Relaxed point defects in RhIr (R-3m)

Each is one defect in a periodic cell, named by the atoms that it adds and removes. Nearby atoms may have rearranged, and its site needn't be the most stable one. Unless it was free, the lattice is the bulk crystal's, which may come from another functional.

Cu in place of one Rh atom (CuIr24Rh23), relaxed in r2SCAN:
48
Lattice="-8.1073 -4.6808 0 0 9.3615 0 -2.7024 3.1205 -8.8226" pbc="T T T"
Rh -4.047 5.45 -8.821
Rh -5.404 7.8 -8.821
Ir -8.113 0.001 -6.615
Ir -9.462 2.341 -6.625
Ir -6.755 2.337 -6.624
Ir -4.048 2.341 -6.607
Ir -8.106 4.682 -6.62
Ir -5.399 4.677 -6.624
Ir -2.703 4.675 -6.615
Ir -9.463 7.024 -6.619
Ir -6.756 7.019 -6.621
Ir -4.055 7.02 -6.61
Ir -5.407 9.363 -6.62
Ir -2.703 9.368 -6.626
Rh -6.758 -0.785 -4.411
Rh -8.111 1.562 -4.41
Rh -5.406 1.563 -4.412
Rh -2.7 1.56 -4.405
Rh -9.457 3.905 -4.415
Rh -6.756 3.9 -4.415
Rh -4.054 3.902 -4.407
Rh -1.353 3.897 -4.408
Rh -8.109 6.241 -4.417
Rh -5.404 6.238 -4.411
Rh -2.699 6.24 -4.413
Rh -4.052 8.586 -4.411
Ir -8.107 -1.567 -2.196
Ir -5.403 -1.562 -2.202
Ir -6.755 0.781 -2.212
Ir -4.054 0.782 -2.201
Ir -1.347 0.777 -2.204
Ir -8.107 3.126 -2.207
Ir -5.411 3.124 -2.199
Ir -2.704 3.119 -2.203
Ir -6.762 5.46 -2.216
Ir -4.055 5.464 -2.198
Ir -1.348 5.461 -2.198
Ir -2.697 7.8 -2.207
Rh -6.761 -2.351 0
Rh -4.054 -2.34 0
Rh -5.406 0.001 -0.002
Rh -2.693 0 0
Cu 0 0 0
Rh -4.054 2.34 0
Rh -6.763 2.352 -0.001
Rh -5.414 4.681 0
Rh 0 4.681 0
Rh -1.346 7.032 0

Cu in place of one Ir atom (CuIr23Rh24), relaxed in r2SCAN:
48
Lattice="-8.1073 -4.6808 0 0 9.3615 0 -2.7024 3.1205 -8.8226" pbc="T T T"
Rh -10.805 -1.558 -8.821
Rh -6.757 0.78 -8.811
Rh -6.755 5.457 -8.816
Ir -8.105 -0.003 -6.618
Ir -9.459 2.331 -6.617
Ir -6.755 2.349 -6.617
Ir -4.051 2.345 -6.616
Ir -8.109 4.684 -6.616
Ir -5.402 4.679 -6.616
Ir -2.706 4.683 -6.618
Ir -9.456 7.016 -6.617
Ir -6.759 7.026 -6.617
Ir -4.056 7.016 -6.618
Ir -5.399 9.358 -6.617
Ir -2.708 9.365 -6.616
Rh -6.758 -0.774 -4.409
Rh -8.102 1.557 -4.41
Rh -5.395 1.558 -4.41
Rh -2.702 1.56 -4.407
Rh -9.458 3.901 -4.423
Rh -6.756 3.905 -4.412
Rh -4.056 3.901 -4.408
Rh -1.353 3.905 -4.418
Rh -8.117 6.247 -4.402
Rh -5.409 6.239 -4.413
Rh -2.701 6.231 -4.4
Rh -4.047 8.58 -4.409
Ir -8.11 -1.559 -2.206
Ir -5.405 -1.561 -2.204
Ir -6.756 0.78 -2.206
Ir -4.052 0.784 -2.205
Ir -1.353 0.783 -2.206
Ir -8.107 3.122 -2.207
Ir -5.402 3.12 -2.205
Cu -2.702 3.121 -2.206
Ir -6.756 5.461 -2.206
Ir -4.052 5.458 -2.206
Ir -1.353 5.457 -2.206
Ir -2.702 7.801 -2.206
Rh -6.756 -2.344 0
Rh -5.41 0.003 -0.001
Rh -2.704 0.01 -0.011
Rh -6.755 2.334 -0.002
Rh -1.349 2.34 -0.003
Rh -5.395 4.674 -0.009
Rh -2.703 4.681 -0.004
Rh -0.01 4.683 -0.001
Rh -1.357 7.023 -0.002
